Relaxed crystal structures

La3Sc2Ga3O12 (Ia-3d), relaxed in r2SCANh:
{"group": "Ia-3d", "cell": {"a": 12.837}, "sites": [["La", "24c", 0.125, 0, 0.25], ["Sc", "16a", 0, 0, 0], ["Ga", "24d", 0.375, 0, 0.25], ["O", "96h", 0.032, 0.053, 0.6525]]}

LuGaO3 (P21/c), relaxed in r2SCANh:
{"group": "P2_1/c", "cell": {"a": 10.302, "b": 9.367, "c": 5.762, "beta": 107.29}, "sites": [["Lu", "4e", 0.2542, 0.6522, 0.2118], ["Lu", "4e", 0.2602, 0.036, 0.21], ["Ga", "4e", 0.0418, 0.3381, 0.2943], ["Ga", "4e", 0.5553, 0.8362, 0.2134], ["O", "4e", 0.8547, 0.3463, 0.1832], ["O", "4e", 0.1312, 0.5084, 0.3317], ["O", "4e", 0.1093, 0.2902, 0.6221], ["O", "4e", 0.3673, 0.844, 0.1096], ["O", "4e", 0.6365, 0.9844, 0.4023], ["O", "4e", 0.6041, 0.6804, 0.4265]]}

LuGa(BO3)2 (R-3), relaxed in r2SCANh:
{"group": "R-3", "cell": {"a": 4.718, "c": 15.253}, "sites": [["Lu", "3a", 0, 0, 0], ["Ga", "3b", 0, 0, 0.5], ["B", "6c", 0, 0, 0.2405], ["O", "18f", 0.277, -0.0263, 0.2435]]}

RbLu7Ga6Si2O24 (C2), relaxed in r2SCANh:
{"group": "C2", "cell": {"a": 10.472, "b": 18.954, "c": 5.694, "beta": 106.94}, "sites": [["Rb", "2a", 0, 0.4929, 0], ["Lu", "2b", 0, 0.0866, 0.5], ["Lu", "2b", 0, 0.9123, 0.5], ["Lu", "2a", 0, 0.1846, 0], ["Lu", "2a", 0, 0.8163, 0], ["Lu", "2a", 0, -0.0017, 0], ["Lu", "2b", 0, 0.2927, 0.5], ["Lu", "2b", 0, 0.7132, 0.5], ["Si", "4c", 0.2859, 0.0863, 0.3051], ["Ga", "4c", 0.2899, 0.9149, 0.3131], ["Ga", "4c", 0.2933, 0.1683, 0.8097], ["Ga", "4c", 0.2975, 0.8272, 0.8139], ["O", "4c", 0.1209, 0.09, 0.2247], ["O", "4c", 0.1068, 0.9097, 0.2184], ["O", "4c", 0.113, 0.1754, 0.7295], ["O", "4c", 0.113, 0.8169, 0.72], ["O", "4c", 0.099, 0.0001, 0.721], ["O", "4c", 0.3873, 0.2423, 0.753], ["O", "4c", 0.3821, 0.7509, 0.7353], ["O", "4c", 0.3484, 0.1426, 0.146], ["O", "4c", 0.3551, 0.8462, 0.1486], ["O", "4c", 0.3509, 0.1123, 0.5863], ["O", "4c", 0.3674, 0.8869, 0.6246], ["O", "4c", 0.3259, 0.0068, 0.2632]]}

CsLu4Ga3Hf2O15 (P3), relaxed in r2SCANh:
{"group": "P3", "cell": {"a": 5.778, "c": 13.113}, "sites": [["Cs", "1b", "1/3", "2/3", 0.5066], ["Hf", "1a", 0, 0, 0.2363], ["Hf", "1a", 0, 0, 0.7634], ["Lu", "1b", "1/3", "2/3", 0.2311], ["Lu", "1c", "2/3", "1/3", 0.2202], ["Lu", "1b", "1/3", "2/3", 0.7912], ["Lu", "1c", "2/3", "1/3", 0.7551], ["Ga", "3d", 0.3301, 0.0043, -0.0011], ["O", "1a", 0, 0, -0.0027], ["O", "1b", "1/3", "2/3", 0.9838], ["O", "1c", "2/3", "1/3", 1.0134], ["O", "3d", 0.3105, -0.0145, 0.1452], ["O", "3d", 0.3325, 0.0249, 0.8523], ["O", "3d", 0.6847, 0.0056, 0.3021], ["O", "3d", 0.6731, -0.0187, 0.6964]]}

CsGaHf2O6 (Immm), relaxed in r2SCANh:
{"group": "Immm", "cell": {"a": 3.92, "b": 17.811, "c": 9.382}, "sites": [["Cs", "4i", 0, 0, 0.2528], ["Ga", "4h", 0, 0.3182, 0.5], ["Hf", "8l", 0, 0.3116, 0.1671], ["O", "4g", 0, 0.2214, 0], ["O", "8l", 0, 0.2215, 0.332], ["O", "4g", 0, 0.3809, 0], ["O", "8l", 0, 0.377, 0.3372]]}

CsGaHf2O6 (Cmcm), relaxed in r2SCANh:
{"group": "Cmcm", "cell": {"a": 3.92, "b": 17.812, "c": 9.382}, "sites": [["Cs", "4c", 0, 0.021, 0.25], ["Ga", "4c", 0, 0.691, 0.25], ["Hf", "8f", 0, 0.3146, 0.0805], ["O", "4c", 0, 0.225, 0.25], ["O", "4c", 0, 0.3823, 0.25], ["O", "8f", 0, 0.2209, 0.5829], ["O", "8f", 0, 0.375, 0.5938]]}

CsLu4Ga3Sn2O15 (P3), relaxed in r2SCANh:
{"group": "P3", "cell": {"a": 5.755, "c": 13.186}, "sites": [["Cs", "1b", "1/3", "2/3", 0.508], ["Sn", "1a", 0, 0, 0.2305], ["Sn", "1a", 0, 0, 0.7669], ["Lu", "1b", "1/3", "2/3", 0.2359], ["Lu", "1c", "2/3", "1/3", 0.2197], ["Lu", "1b", "1/3", "2/3", 0.7917], ["Lu", "1c", "2/3", "1/3", 0.7509], ["Ga", "3d", 0.329, 0.0042, 0.9986], ["O", "1a", 0, 0, 0.9978], ["O", "1b", "1/3", "2/3", 0.9809], ["O", "1c", "2/3", "1/3", 0.0146], ["O", "3d", 0.3055, -0.0195, 0.1442], ["O", "3d", 0.3304, 0.0297, 0.8522], ["O", "3d", 0.6887, 0.0093, 0.3009], ["O", "3d", 0.6718, -0.0224, 0.6967]]}

Lu3Ga2Al3O12 (Ia-3d), relaxed in r2SCANh:
{"group": "Ia-3d", "cell": {"a": 11.998}, "sites": [["Lu", "24c", 0.125, 0, 0.25], ["Ga", "16a", 0, 0, 0], ["Al", "24d", 0.375, 0, 0.25], ["O", "96h", 0.0299, 0.0548, 0.6526]]}

Cs2Lu4Ga4Hf4O21 (P3), relaxed in r2SCANh:
{"group": "P3", "cell": {"a": 5.665, "c": 20.336}, "sites": [["Cs", "1b", "1/3", "2/3", 0.3293], ["Cs", "1b", "1/3", "2/3", 0.6766], ["Hf", "1a", 0, 0, 0.1545], ["Hf", "1a", 0, 0, 0.8446], ["Hf", "1a", 0, 0, 0.5011], ["Hf", "1c", "2/3", "1/3", 0.501], ["Lu", "1b", "1/3", "2/3", 0.1524], ["Lu", "1c", "2/3", "1/3", 0.1428], ["Lu", "1b", "1/3", "2/3", 0.8634], ["Lu", "1c", "2/3", "1/3", 0.8384], ["Ga", "3d", 0.3304, 0.0035, 0.999], ["Ga", "1b", "1/3", "2/3", 0.5023], ["O", "1a", 0, 0, 0.9984], ["O", "1b", "1/3", "2/3", 0.9887], ["O", "1c", "2/3", "1/3", 0.009], ["O", "3d", 0.3084, -0.0173, 0.0943], ["O", "3d", 0.3327, 0.0279, 0.9036], ["O", "3d", 0.6845, 0.0082, 0.1984], ["O", "3d", 0.67, -0.0216, 0.8003], ["O", "3d", 0.6599, 0.9931, 0.4545], ["O", "3d", 0.3334, 0.9923, 0.5477]]}
